Relaxed structures from a DFT study of an As dangling bond (backed by two Ga and one Al) near the interface of Al2O3 on As-terminated GaAs(001)

They can include metastable forms and reference structures, such as a clean host or a free molecule. Learned potentials proposed many of the starting structures, and made any amorphous part.

A reaction's end (Al56As56Ga48H4O78), relaxed in r2SCAN:
242
Lattice="11.3358 0 0 0 11.3358 0 -0.0883 -0.3394 31.3893" pbc="T T T"
As 9.645 3.513 0.029
As 1.571 7.073 0.022
As 3.62 3.64 0.309
As 7.549 7.318 0.302
As 0.869 0.366 0.371
As 10.305 10.004 0.555
As 4.854 10.166 0.731
As 6.56 0.613 0.913
Ga 3.057 5.763 1.274
Ga 8.636 5.317 1.389
Ga 11.148 2.456 1.529
Ga 0.184 8.051 1.715
Ga 5.396 2.717 1.752
Ga 5.947 8.234 1.877
Ga 2.763 11.009 1.891
Ga 8.585 10.965 2.07
H 2.071 4.719 2.659
As 7.109 3.995 2.994
As 9.932 6.703 3.067
As 4.325 6.817 3.104
As 4.139 1.183 3.272
As 9.953 1.175 3.297
As 1.157 3.672 3.302
As 1.439 9.507 3.266
As 7.183 9.571 3.46
Ga 5.701 5.33 4.509
Ga 8.419 2.583 4.576
Ga 11.227 5.317 4.621
Ga 2.871 8.114 4.631
Ga 0.016 10.984 4.648
Ga 8.609 8.056 4.681
Ga 5.621 11.056 4.664
Ga 2.767 2.503 4.755
As 7.065 1.132 6.034
As 4.254 3.973 6.012
As 1.415 6.689 6.006
As 7.075 6.706 6.036
As 1.382 1.048 6.12
As 9.836 3.927 6.069
As 4.234 9.581 6.051
As 9.954 9.559 6.066
Ga 5.64 2.534 7.447
Ga 5.672 8.167 7.443
Ga 8.489 11 7.435
Ga 11.279 2.493 7.475
Ga 2.826 5.33 7.474
Ga 8.453 5.323 7.507
Ga 0.033 8.133 7.45
Ga 2.823 10.974 7.51
As 4.25 1.099 8.87
As 9.883 1.069 8.89
As 1.391 3.901 8.871
As 7.042 3.908 8.906
As 4.241 6.768 8.873
As 9.912 6.75 8.863
As 1.407 9.54 8.896
As 7.079 9.585 8.864
Ga 2.816 2.492 10.299
Ga 8.464 2.488 10.312
Ga 11.303 5.319 10.287
Ga 5.647 5.357 10.302
Ga 2.824 8.154 10.326
Ga 8.496 8.16 10.287
Ga 5.677 11.026 10.287
Ga 11.302 10.954 10.289
As 1.395 1.036 11.67
As 4.231 3.948 11.699
As 9.847 3.948 11.708
As 1.392 6.708 11.713
As 7.091 6.745 11.723
As 4.248 9.615 11.686
As 9.874 9.563 11.733
As 7.09 1.071 11.751
Ga 11.256 2.45 13.007
Ga 5.689 2.571 13.1
Ga 11.266 8.087 13.11
Ga 5.69 8.222 13.075
Ga 2.837 11.009 13.134
Ga 2.804 5.314 13.164
Ga 8.451 5.334 13.237
Ga 8.495 10.98 13.212
As 1.357 3.771 14.43
As 9.955 1.094 14.536
As 4.26 1.194 14.476
As 4.294 6.817 14.492
As 1.385 9.497 14.452
As 7.037 9.545 14.613
As 7.037 3.895 14.676
As 9.907 6.732 14.663
Ga 11.227 5.038 15.902
Ga 2.834 8.182 15.913
Ga 0.115 10.977 15.897
Ga 5.66 11.139 15.899
Ga 2.798 2.498 15.984
Ga 5.489 5.316 16.018
Ga 8.534 2.434 16.075
Ga 8.537 8.227 16.122
As 1.918 6.072 17
As 9.582 10.149 17.138
As 3.705 10.202 17.15
As 1.853 0.615 17.387
As 3.699 4.349 17.43
As 7.038 1.029 17.534
As 10.126 3.591 17.496
As 7.047 6.691 17.498
H 5.941 2.117 17.703
H 1.44 6.314 18.415
Al 8.697 5.211 18.582
Al 10.037 9.843 19.409
Al 4.24 10.26 19.501
O 9.738 6.113 19.68
Al 6.393 7.392 19.72
O 10.9 8.33 19.95
O 5.064 8.729 20.014
O 5.307 0.291 20.083
O 8.181 4.341 20.143
O 8.406 10.134 20.109
O 2.233 7.488 20.235
O 2.571 10.309 20.169
Al 7.265 0.127 20.281
O 2.721 1.989 20.255
Al 1.474 0.571 20.405
O 5.472 3.25 20.415
Al 1.191 9.07 20.391
O 0.061 10.654 20.408
O 5.128 6.256 20.451
O 8.249 1.605 20.551
Al 4.437 1.795 20.566
O 0.254 1.965 20.601
O 0.355 4.634 20.622
Al 3.94 7.55 20.708
Al 7.239 3.071 20.805
O 2.842 4.682 20.805
Al 1.548 5.911 20.8
O 7.747 7.745 20.782
Al 1.532 3.269 20.939
Al 9.886 4.759 20.916
Al 9.594 7.422 20.908
Al 4.59 4.698 21.137
Al 9.978 1.663 21.275
Al 7.871 9.237 21.854
O 9.687 3.271 22.058
O 9.607 8.905 22.14
O 7.201 10.919 22.106
O 9.738 6.059 22.161
O 1.063 9.05 22.167
O 1.768 0.617 22.274
O 4.389 1.7 22.336
O 3.764 7.715 22.442
Al 10.935 10.128 22.379
O 10.134 0.406 22.485
O 1.337 6.365 22.523
O 7.002 2.908 22.583
O 1.486 3.446 22.888
O 4.838 4.531 22.855
O 4.158 10.246 22.916
Al 3.402 0.384 23.012
Al 2.073 7.916 23.028
O 6.682 8.52 23.155
Al 4.941 8.81 23.261
Al 5.438 2.61 23.432
Al 8.562 3.061 23.41
Al 1.341 1.798 23.563
Al 7.503 0.222 23.74
Al 1.323 5.059 23.724
Al 9.532 5.932 23.884
O 8.626 1.546 24.224
O 11.212 10.348 24.176
O 5.999 0.924 24.354
O 8.49 4.508 24.36
O 8.742 7.385 24.444
Al 10.04 0.411 24.522
O 2.734 1.123 24.488
O 8.651 10.411 24.544
O -0.044 1.807 24.596
Al 4.586 5.055 24.6
O 11.089 5.359 24.633
O 2.757 5.604 24.632
O 2.069 8.508 24.677
Al 6.74 7.65 24.805
O 4.939 3.307 24.938
O 4.933 8.226 24.928
O 6.283 5.921 25.016
Al 9.103 8.885 25.325
Al 0.777 9.537 25.396
Al 7.498 4.883 25.831
Al 3.5 8.959 25.816
O 4.221 10.572 25.932
Al 5.593 0.336 25.98
Al 2.835 0.537 26.175
O 7.561 8.511 26.251
O 10.71 8.761 26.262
Al -0.031 1.987 26.375
O 1.862 10.38 26.424
O 10.286 0.521 26.491
O 4.176 5.018 26.492
Al 10.808 5.107 26.459
Al 2.744 5.999 26.476
O 8.984 5.619 26.607
Al 4.738 3.359 26.711
O 4.448 1.49 26.821
O 1.695 1.876 26.812
O 6.968 0.029 26.916
O 6.564 3.805 26.945
O 10.592 3.459 26.957
O 1.107 5.584 26.951
O 3.174 7.678 26.994
Al 7.694 8.393 27.977
Al 11.094 8.691 28.072
Al 10.309 0.318 28.262
O 3.773 3.128 28.408
Al 8.823 5.652 28.388
O 7.405 6.729 28.488
Al 6.93 0.119 28.633
Al 1.698 2.351 28.557
O 1.01 7.616 28.602
O 9.39 8.596 28.598
Al 4.437 1.38 28.723
O 11.187 1.767 28.728
Al 6.808 3.557 28.722
O 10.531 5.498 28.691
O 0.163 10.34 28.661
Al 2.913 7.7 28.817
O 8.47 4.015 28.877
Al 1.018 5.73 28.905
O 2.907 5.845 28.905
O 5.132 -0.249 28.991
O 6.23 1.915 28.976
O 8.786 0.009 29.104
O 2.649 0.903 29.084
Al 10.537 3.543 29.064
O 1.058 3.885 29.14
O 7.097 9.525 29.215
O 4.819 7.774 29.32
O 2.937 9.458 29.321
O 5.66 4.849 29.385
Al 1.733 10.742 29.525
Al 3.897 4.488 29.571
Al 6.093 6.563 29.743
Al 4.73 9.538 29.727
Al 8.792 9.718 29.942
H 6.859 0.433 30.849

A reaction's end (Al56As56Ga48H4O78), relaxed in r2SCAN:
242
Lattice="11.3358 0 0 0 11.3358 0 -0.0883 -0.3394 31.3893" pbc="T T T"
As 9.641 3.467 0.022
As 0.968 6.39 0.208
As 3.641 3.527 0.263
As 7.561 7.338 0.312
As 0.928 0.501 0.358
As 10.363 10.142 0.507
As 4.873 10.165 0.738
As 6.588 0.591 0.926
Ga 8.592 5.285 1.328
Ga 0.585 8.378 1.268
Ga 11.181 2.578 1.624
Ga 2.645 5.32 1.608
Ga 5.397 2.702 1.749
Ga 5.894 8.176 1.876
Ga 2.805 11.083 1.887
Ga 8.588 10.936 2.107
H 10.605 7.581 2.676
As 7.09 3.991 2.998
As 4.224 6.725 3.018
As 1.338 3.878 3.155
As 1.483 9.528 3.229
As 4.162 1.201 3.299
As 9.945 1.186 3.282
As 9.687 6.524 3.289
As 7.143 9.527 3.462
Ga 5.631 5.322 4.488
Ga 8.406 2.574 4.58
Ga 11.291 5.243 4.629
Ga 2.882 8.065 4.589
Ga 11.316 10.981 4.618
Ga 2.709 2.549 4.686
Ga 5.611 11.04 4.675
Ga 8.474 8.039 4.81
As 7.053 1.121 6.038
As 4.22 3.951 6.007
As 1.399 6.699 6.003
As 4.206 9.556 6.035
As 1.369 1.045 6.074
As 9.845 3.895 6.07
As 6.971 6.658 6.097
As 9.935 9.546 6.06
Ga 5.616 2.524 7.442
Ga 8.478 10.992 7.439
Ga 11.265 2.454 7.471
Ga 2.806 5.324 7.464
Ga 8.442 5.295 7.503
Ga 0.015 8.126 7.452
Ga 5.61 8.155 7.479
Ga 2.8 10.97 7.48
As 9.869 1.05 8.901
As 4.228 1.082 8.86
As 1.372 3.885 8.86
As 7.027 3.888 8.906
As 4.199 6.75 8.899
As 9.892 6.739 8.858
As 1.391 9.54 8.889
As 7.058 9.573 8.862
Ga 2.799 2.481 10.29
Ga 8.448 2.474 10.315
Ga 5.633 5.343 10.303
Ga 11.285 5.304 10.278
Ga 2.793 8.149 10.335
Ga 8.477 8.148 10.285
Ga 11.289 10.939 10.295
Ga 5.659 11.017 10.284
As 1.382 1.028 11.671
As 4.216 3.933 11.698
As 9.831 3.937 11.708
As 1.367 6.695 11.715
As 7.075 6.734 11.724
As 9.858 9.548 11.734
As 4.231 9.605 11.687
As 7.073 1.058 11.753
Ga 11.243 2.442 13.007
Ga 5.676 2.561 13.102
Ga 11.248 8.074 13.115
Ga 5.675 8.213 13.075
Ga 2.825 11.002 13.136
Ga 2.79 5.304 13.161
Ga 8.439 5.325 13.237
Ga 8.481 10.97 13.212
As 1.346 3.762 14.431
As 9.943 1.085 14.536
As 4.249 1.185 14.48
As 4.281 6.807 14.493
As 1.373 9.487 14.452
As 7.026 9.535 14.614
As 7.025 3.886 14.678
As 9.894 6.721 14.667
Ga 11.219 5.029 15.904
Ga 2.822 8.174 15.914
Ga 0.105 10.97 15.897
Ga 5.651 11.13 15.901
Ga 2.788 2.491 15.986
Ga 5.479 5.308 16.02
Ga 8.527 2.428 16.076
Ga 8.527 8.219 16.123
As 1.909 6.063 17.005
As 9.575 10.139 17.141
As 3.697 10.194 17.151
As 1.844 0.607 17.391
As 3.689 4.341 17.433
As 7.034 1.019 17.536
As 10.118 3.584 17.499
As 7.044 6.685 17.501
H 5.938 2.106 17.71
H 1.426 6.299 18.421
Al 8.7 5.212 18.587
Al 10.044 9.841 19.409
Al 4.247 10.262 19.5
O 9.743 6.116 19.684
Al 6.402 7.396 19.721
O 10.91 8.331 19.954
O 5.075 8.735 20.016
O 5.313 0.292 20.085
O 8.187 4.346 20.149
O 8.414 10.137 20.113
O 2.244 7.496 20.23
O 2.58 10.315 20.173
Al 7.273 0.13 20.279
O 2.73 1.993 20.253
Al 1.482 0.575 20.402
O 5.48 3.252 20.41
O 5.135 6.26 20.448
Al 1.2 9.076 20.391
O 0.068 10.656 20.406
O 8.258 1.607 20.55
Al 4.445 1.798 20.564
O 0.263 1.968 20.599
O 0.361 4.637 20.616
Al 3.95 7.555 20.706
Al 7.247 3.073 20.805
O 2.848 4.688 20.8
Al 1.553 5.917 20.785
O 7.755 7.748 20.786
Al 1.539 3.273 20.933
Al 9.893 4.763 20.92
Al 9.603 7.424 20.915
Al 4.598 4.7 21.127
Al 9.988 1.665 21.275
Al 7.881 9.243 21.854
O 9.699 3.273 22.058
O 9.616 8.908 22.142
O 7.21 10.926 22.108
O 9.749 6.06 22.169
O 1.075 9.058 22.167
O 1.778 0.624 22.274
O 4.4 1.707 22.335
O 3.775 7.719 22.442
Al 10.944 10.13 22.379
O 10.146 0.408 22.487
O 1.334 6.373 22.507
O 7.013 2.912 22.582
O 4.852 4.534 22.844
O 1.491 3.453 22.882
O 4.16 10.249 22.931
Al 3.411 0.392 23.011
Al 2.081 7.916 23.022
O 6.691 8.528 23.157
Al 4.95 8.814 23.262
Al 5.449 2.617 23.434
Al 8.573 3.068 23.408
Al 1.355 1.807 23.561
Al 7.516 0.23 23.741
Al 1.318 5.067 23.707
Al 9.546 5.94 23.896
O 8.64 1.554 24.223
O 11.218 10.344 24.181
O 6.014 0.943 24.352
O 8.496 4.516 24.355
O 8.758 7.399 24.447
Al 10.054 0.418 24.52
O 2.75 1.133 24.487
O 8.664 10.42 24.548
O -0.031 1.815 24.591
Al 4.607 5.068 24.581
O 2.77 5.62 24.589
O 11.107 5.379 24.652
O 2.076 8.501 24.674
Al 6.754 7.669 24.809
O 4.958 3.328 24.94
O 4.942 8.246 24.934
O 6.292 5.939 25.007
Al 9.126 8.896 25.33
Al 0.791 9.537 25.397
Al 7.503 4.895 25.823
Al 3.505 9 25.809
O 4.251 10.6 25.942
Al 5.614 0.371 25.985
Al 2.86 0.557 26.18
O 7.58 8.526 26.256
O 10.737 8.758 26.28
Al -0.013 2.002 26.37
Al 2.747 6.039 26.392
O 1.904 10.371 26.406
O 10.314 0.525 26.482
O 4.168 5.05 26.479
Al 10.832 5.141 26.499
O 8.982 5.633 26.592
Al 4.739 3.394 26.716
O 4.469 1.523 26.827
O 1.716 1.898 26.793
O 6.992 0.061 26.915
O 10.612 3.475 26.951
O 6.564 3.838 26.954
O 1.152 5.62 26.961
O 3.183 7.693 26.977
Al 7.717 8.411 27.982
Al 11.127 8.691 28.096
Al 10.341 0.327 28.249
O 3.773 3.163 28.412
Al 8.833 5.666 28.37
Al 1.739 2.374 28.539
O 7.425 6.749 28.492
Al 6.949 0.148 28.63
O 10.556 5.524 28.609
O 9.416 8.614 28.606
Al 4.456 1.408 28.735
O 11.217 1.777 28.705
Al 6.821 3.581 28.728
O 1.048 7.632 28.676
O 0.197 10.351 28.658
Al 2.961 7.713 28.778
O 8.49 4.034 28.873
Al 1.051 5.75 28.928
O 5.151 -0.229 28.993
O 2.673 0.899 29.029
O 6.249 1.937 28.981
Al 10.556 3.543 29.039
O 2.925 5.898 29.05
O 8.81 0.038 29.084
O 1.072 3.899 29.121
O 7.123 9.551 29.215
O 4.851 7.801 29.304
O 5.675 4.868 29.401
O 2.953 9.447 29.366
Al 1.762 10.763 29.529
Al 3.912 4.499 29.625
Al 6.115 6.58 29.745
Al 4.76 9.56 29.736
Al 8.819 9.758 29.926
H 6.892 0.407 30.862

A reaction's end (Al56As56Ga48H4O78), relaxed in r2SCAN:
242
Lattice="11.3358 0 0 0 11.3358 0 -0.0883 -0.3394 31.3893" pbc="T T T"
As 9.684 3.539 0.059
As 3.606 3.56 0.294
As 7.548 7.345 0.298
As 0.873 0.412 0.38
As 1.736 7.119 0.37
As 10.331 10.028 0.567
As 4.856 10.171 0.738
As 6.567 0.613 0.912
Ga 8.63 5.34 1.393
Ga 11.206 2.569 1.626
Ga 2.768 5.354 1.732
Ga 5.391 2.717 1.751
Ga 0.112 8.126 1.87
Ga 5.919 8.216 1.89
Ga 2.767 11.051 1.895
Ga 8.595 10.984 2.08
As 7.103 4.017 2.993
As 9.892 6.716 3.115
As 4.301 6.78 3.112
As 1.349 3.914 3.151
As 4.147 1.203 3.286
As 9.965 1.208 3.291
As 1.467 9.562 3.318
As 7.172 9.58 3.454
Ga 5.711 5.365 4.531
Ga 8.437 2.616 4.573
Ga 11.301 5.331 4.577
Ga 2.904 8.121 4.65
Ga 2.748 2.6 4.683
Ga 8.592 8.093 4.713
Ga 0.024 11.044 4.67
Ga 5.632 11.079 4.671
As 7.08 1.161 6.031
As 4.263 3.992 6.011
As 9.877 3.963 6.04
As 1.423 6.723 6.016
As 1.408 1.122 6.097
As 7.084 6.729 6.061
As 4.25 9.608 6.06
As 9.965 9.594 6.069
Ga 5.649 2.559 7.443
Ga 8.5 11.031 7.438
Ga 11.291 2.528 7.466
Ga 8.488 5.343 7.497
Ga 2.838 5.355 7.469
Ga 0.043 8.164 7.454
Ga 5.679 8.192 7.458
Ga 2.832 11.022 7.49
As 4.262 1.124 8.87
As 9.898 1.099 8.887
As 1.402 3.929 8.873
As 7.063 3.932 8.896
As 4.248 6.789 8.879
As 9.927 6.776 8.867
As 1.421 9.58 8.886
As 7.092 9.612 8.869
Ga 2.824 2.515 10.295
Ga 8.474 2.511 10.309
Ga -0.021 5.342 10.287
Ga 5.662 5.376 10.295
Ga 2.83 8.183 10.32
Ga 8.505 8.181 10.287
Ga -0.023 10.979 10.285
Ga 5.685 11.048 10.287
As 1.405 1.058 11.67
As 4.244 3.966 11.696
As 9.856 3.968 11.709
As 1.401 6.733 11.712
As 7.1 6.764 11.724
As 4.256 9.635 11.687
As 9.884 9.583 11.73
As 7.1 1.091 11.75
Ga 11.262 2.466 13.006
Ga 5.696 2.586 13.099
Ga 11.272 8.105 13.108
Ga 5.694 8.237 13.073
Ga 2.843 11.027 13.134
Ga 2.812 5.331 13.157
Ga 8.458 5.349 13.236
Ga 8.501 10.995 13.207
As 1.367 3.785 14.428
As 9.961 1.106 14.535
As 4.267 1.208 14.479
As 4.298 6.831 14.493
As 1.389 9.513 14.453
As 7.043 9.559 14.611
As 7.043 3.907 14.677
As 9.914 6.746 14.662
Ga 11.233 5.049 15.897
Ga 2.835 8.194 15.911
Ga 0.117 10.99 15.897
Ga 5.666 11.15 15.9
Ga 2.802 2.509 15.986
Ga 5.49 5.325 16.015
Ga 8.538 2.442 16.073
Ga 8.54 8.238 16.118
As 1.922 6.079 17.002
As 3.707 10.211 17.147
As 9.585 10.157 17.141
As 1.855 0.623 17.392
As 3.704 4.358 17.432
As 7.043 1.036 17.54
As 10.134 3.595 17.49
As 7.049 6.695 17.497
H 5.946 2.122 17.712
H 1.431 6.304 18.418
Al 8.691 5.202 18.572
Al 10.031 9.83 19.407
Al 4.234 10.245 19.496
O 9.727 6.102 19.677
Al 6.385 7.38 19.718
O 10.892 8.316 19.955
O 5.057 8.716 20.017
O 5.304 0.271 20.089
O 8.177 4.32 20.134
O 8.399 10.114 20.113
O 2.229 7.481 20.231
O 2.566 10.296 20.171
Al 7.261 0.108 20.284
O 2.717 1.973 20.261
Al 1.469 0.554 20.402
O 5.466 3.229 20.412
O 5.12 6.241 20.448
Al 1.184 9.059 20.392
O 0.053 10.638 20.411
O 8.248 1.583 20.559
Al 4.433 1.775 20.569
O 0.248 1.946 20.6
O 0.343 4.614 20.611
Al 3.934 7.537 20.709
Al 7.235 3.051 20.8
O 2.83 4.669 20.799
Al 1.535 5.898 20.768
O 7.731 7.728 20.794
Al 1.523 3.251 20.93
Al 9.875 4.741 20.906
Al 9.581 7.408 20.905
Al 4.581 4.68 21.122
Al 9.975 1.642 21.281
Al 7.858 9.216 21.864
O 9.683 3.254 22.06
O 9.595 8.885 22.146
O 7.194 10.901 22.114
O 9.717 6.039 22.152
O 1.058 9.038 22.17
O 1.76 0.598 22.277
O 4.388 1.677 22.34
O 3.754 7.693 22.446
Al 10.926 10.104 22.383
O 10.136 0.386 22.496
O 1.308 6.351 22.491
O 6.997 2.885 22.58
O 4.836 4.507 22.84
O 1.469 3.42 22.877
O 4.131 10.222 22.949
Al 3.392 0.369 23.015
Al 2.058 7.888 23.02
O 6.663 8.507 23.174
Al 4.92 8.787 23.28
Al 5.437 2.587 23.436
Al 8.556 3.04 23.408
Al 1.331 1.776 23.564
Al 7.498 0.205 23.746
Al 1.298 5.038 23.678
Al 9.507 5.918 23.87
O 8.624 1.529 24.228
O 11.191 10.304 24.19
O 6 0.917 24.363
O 8.47 4.492 24.355
Al 10.033 0.385 24.53
O 2.73 1.111 24.492
O 8.736 7.372 24.451
O -0.046 1.773 24.608
Al 4.587 5.037 24.572
O 11.072 5.338 24.604
O 2.749 5.594 24.563
O 8.64 10.393 24.556
O 2.041 8.444 24.683
Al 6.719 7.647 24.824
O 4.944 3.302 24.941
O 6.268 5.913 25.013
O 4.903 8.213 24.952
Al 9.101 8.867 25.337
Al 0.762 9.491 25.402
Al 7.478 4.869 25.827
Al 3.462 8.981 25.835
Al 5.603 0.343 25.998
O 4.24 10.572 25.953
Al 2.846 0.522 26.179
O 7.557 8.496 26.264
O 10.71 8.722 26.295
Al -0.036 1.952 26.39
Al 10.783 5.077 26.414
Al 2.726 6.03 26.354
O 1.902 10.32 26.39
O 10.288 0.481 26.504
O 4.128 5.019 26.469
O 8.974 5.596 26.595
Al 4.715 3.367 26.719
O 4.447 1.496 26.83
O 1.692 1.841 26.816
O 6.98 0.037 26.931
O 10.594 3.44 26.935
O 1.106 5.583 26.884
O 6.539 3.816 26.96
O 3.136 7.662 26.999
Al 7.693 8.374 27.991
Al 11.092 8.652 28.116
Al 10.31 0.281 28.279
O 3.752 3.129 28.419
Al 8.821 5.633 28.377
O 7.401 6.705 28.484
Al 6.929 0.104 28.65
Al 1.707 2.33 28.559
O 9.385 8.568 28.629
Al 4.434 1.374 28.739
O 11.178 1.751 28.717
Al 6.8 3.55 28.734
O 10.537 5.486 28.66
Al 1.029 5.676 28.747
O 0.996 7.554 28.683
O 0.182 10.309 28.665
Al 2.921 7.668 28.824
O 8.475 3.995 28.869
O 5.126 -0.263 28.99
O 6.225 1.908 28.987
O 2.859 5.834 29.028
O 8.787 -0.029 29.124
O 2.649 0.873 29.071
Al 10.519 3.519 29.072
O 1.045 3.874 29.109
O 7.081 9.503 29.222
O 4.809 7.752 29.32
O 5.65 4.839 29.401
O 2.926 9.419 29.351
Al 3.888 4.465 29.629
Al 1.737 10.725 29.562
Al 4.734 9.523 29.737
Al 6.094 6.549 29.752
Al 8.771 9.681 29.984
H 6.862 0.422 30.844
H 0.653 5.848 31.038

A reaction's end (Al56As56Ga48H4O78), relaxed in r2SCAN:
242
Lattice="11.3358 0 0 0 11.3358 0 -0.0883 -0.3394 31.3893" pbc="T T T"
As 1.614 6.982 0.111
As 9.559 3.441 0.22
H 2.795 2.847 0.268
As 7.509 7.313 0.341
As 0.846 0.403 0.394
As 3.925 3.844 0.384
As 10.307 10.02 0.548
As 4.825 10.148 0.734
As 6.564 0.558 0.921
Ga 8.594 5.341 1.464
Ga 11.168 2.526 1.719
Ga 2.644 5.525 1.71
Ga 0.153 8.032 1.679
Ga 5.475 2.582 1.919
Ga 5.876 8.197 1.903
Ga 2.725 10.98 1.894
Ga 8.598 10.941 2.089
As 1.362 3.917 3.124
As 7.089 4.013 3.069
As 9.911 6.732 3.092
As 4.263 6.782 3.137
As 4.076 1.146 3.319
As 9.937 1.155 3.346
As 1.407 9.483 3.271
As 7.147 9.561 3.458
Ga 8.426 2.591 4.62
Ga 11.288 5.325 4.554
Ga 5.657 5.359 4.565
Ga 2.717 2.6 4.697
Ga 2.867 8.121 4.654
Ga 8.588 8.075 4.701
Ga 0.019 10.978 4.672
Ga 5.616 11.05 4.69
As 4.234 3.972 6.035
As 9.88 3.957 6.042
As 1.402 6.704 6.018
As 1.382 1.097 6.091
As 7.053 1.139 6.052
As 7.071 6.719 6.058
As 4.221 9.593 6.071
As 9.943 9.566 6.083
Ga 8.483 11.009 7.449
Ga 5.628 2.542 7.461
Ga 11.276 2.507 7.469
Ga 2.81 5.343 7.481
Ga 8.475 5.332 7.494
Ga 0.023 8.139 7.461
Ga 5.663 8.178 7.459
Ga 2.814 11.016 7.497
As 4.242 1.11 8.883
As 9.88 1.084 8.89
As 1.383 3.91 8.879
As 7.051 3.921 8.895
As 4.232 6.776 8.88
As 9.909 6.758 8.875
As 1.403 9.565 8.884
As 7.072 9.595 8.875
Ga 2.809 2.505 10.304
Ga 8.46 2.5 10.31
Ga 11.298 5.326 10.292
Ga 5.65 5.366 10.295
Ga 2.816 8.173 10.319
Ga 8.49 8.167 10.291
Ga 5.67 11.034 10.293
Ga 11.298 10.966 10.286
As 1.39 1.044 11.672
As 7.088 1.08 11.749
As 4.233 3.958 11.695
As 9.841 3.956 11.711
As 1.389 6.722 11.709
As 7.086 6.752 11.726
As 4.241 9.623 11.689
As 9.872 9.571 11.73
Ga 11.251 2.457 13.005
Ga 5.686 2.579 13.096
Ga 11.263 8.094 13.107
Ga 5.682 8.228 13.073
Ga 2.832 11.016 13.135
Ga 2.803 5.325 13.156
Ga 8.447 5.34 13.236
Ga 8.491 10.986 13.206
As 1.358 3.777 14.421
As 9.951 1.098 14.53
As 4.258 1.202 14.472
As 4.289 6.823 14.491
As 1.381 9.502 14.452
As 7.034 9.55 14.607
As 7.034 3.898 14.674
As 9.906 6.736 14.659
Ga 11.227 5.04 15.893
Ga 2.829 8.187 15.912
Ga 0.11 10.983 15.892
Ga 5.661 11.147 15.892
Ga 2.796 2.505 15.977
Ga 5.483 5.316 16.011
Ga 8.53 2.433 16.067
Ga 8.534 8.23 16.112
As 1.915 6.071 16.997
As 3.705 10.209 17.138
As 9.571 10.157 17.127
As 1.851 0.619 17.381
As 3.697 4.351 17.426
As 7.037 1.033 17.533
As 10.131 3.583 17.483
As 7.049 6.684 17.484
H 5.94 2.121 17.705
H 1.423 6.297 18.412
Al 8.698 5.199 18.562
Al 10.041 9.843 19.39
Al 4.251 10.26 19.484
O 9.745 6.104 19.651
Al 6.394 7.386 19.7
O 10.903 8.326 19.925
O 5.074 8.728 19.993
O 5.312 0.291 20.079
O 8.191 4.332 20.129
O 8.414 10.133 20.104
O 2.582 10.297 20.149
O 2.731 1.986 20.239
O 2.246 7.486 20.207
Al 7.268 0.121 20.28
Al 1.49 0.559 20.388
O 5.481 3.256 20.421
O 5.133 6.255 20.445
Al 1.199 9.063 20.36
O 0.073 10.643 20.385
O 8.247 1.6 20.564
Al 4.446 1.8 20.558
O 0.265 1.951 20.613
O 0.363 4.627 20.6
Al 3.948 7.554 20.691
Al 7.247 3.074 20.811
O 2.852 4.674 20.784
Al 1.562 5.905 20.76
O 7.745 7.739 20.763
Al 1.542 3.264 20.917
Al 9.894 4.749 20.891
Al 9.592 7.414 20.872
Al 4.595 4.702 21.14
Al 9.981 1.652 21.279
Al 7.872 9.221 21.847
O 9.696 3.267 22.055
O 9.732 6.055 22.126
O 9.605 8.876 22.119
O 1.07 9.037 22.137
O 7.195 10.901 22.1
O 1.813 0.592 22.25
O 4.406 1.71 22.33
O 3.773 7.714 22.427
Al 10.933 10.089 22.35
O 10.126 0.361 22.457
O 1.369 6.356 22.484
O 7.01 2.941 22.592
O 1.507 3.439 22.865
O 4.828 4.543 22.866
O 4.192 10.237 22.916
Al 3.442 0.378 23.007
Al 2.08 7.91 23.002
O 6.691 8.498 23.159
Al 4.951 8.789 23.263
Al 5.442 2.636 23.43
Al 8.576 3.071 23.416
Al 1.381 1.782 23.511
Al 7.492 0.216 23.73
Al 1.347 5.059 23.685
Al 9.541 5.951 23.845
O 8.634 1.533 24.19
O 11.18 10.276 24.155
O 5.995 0.932 24.345
O 8.523 4.522 24.373
Al 10.034 0.369 24.463
O 2.755 1.125 24.476
O -0.019 1.712 24.501
O 8.754 7.382 24.453
O 8.633 10.399 24.536
Al 4.59 5.065 24.624
O 11.117 5.414 24.565
O 2.743 5.586 24.654
O 2.067 8.487 24.654
Al 6.748 7.645 24.819
O 4.96 3.319 24.949
O 4.929 8.206 24.931
O 6.306 5.916 25.047
Al 9.113 8.885 25.333
Al 0.771 9.505 25.38
Al 3.483 8.951 25.808
Al 7.543 4.893 25.86
O 4.222 10.561 25.92
Al 5.583 0.335 25.967
Al 2.831 0.518 26.158
Al -0.03 1.963 26.251
Al 10.828 5.07 26.343
O 7.574 8.499 26.267
O 10.715 8.758 26.28
O 1.871 10.349 26.391
O 10.295 0.512 26.471
O 4.163 5.018 26.51
Al 2.708 5.984 26.506
Al 4.758 3.363 26.718
O 10.608 3.434 26.686
O 9.045 5.615 26.663
O 4.43 1.484 26.81
O 1.654 1.818 26.823
O 6.957 0.034 26.904
O 6.585 3.821 26.966
O 1.051 5.594 27
O 3.133 7.677 26.994
Al 7.719 8.373 27.995
Al 11.103 8.725 28.09
Al 10.284 0.372 28.247
O 3.825 3.134 28.404
Al 8.861 5.597 28.443
O 7.446 6.71 28.521
Al 6.915 0.117 28.619
Al 1.567 2.312 28.556
O 9.403 8.622 28.615
Al 4.418 1.382 28.707
Al 6.805 3.55 28.742
O 0.985 7.624 28.663
O 0.161 10.394 28.66
O 11.093 1.844 28.787
Al 2.891 7.71 28.817
O 10.519 5.416 28.936
O 2.883 5.852 28.887
O 5.111 -0.251 28.983
O 6.219 1.906 28.976
O 8.465 3.977 28.953
Al 0.987 5.726 28.971
O 8.766 0.035 29.092
O 2.617 0.94 29.12
O 7.099 9.527 29.212
O 1.09 3.859 29.251
O 4.813 7.776 29.307
O 2.919 9.465 29.331
Al 10.538 3.567 29.442
O 5.654 4.866 29.398
Al 3.893 4.514 29.5
Al 1.72 10.756 29.566
Al 4.717 9.536 29.727
Al 6.103 6.576 29.752
Al 8.794 9.754 29.936
H 6.772 0.524 30.862
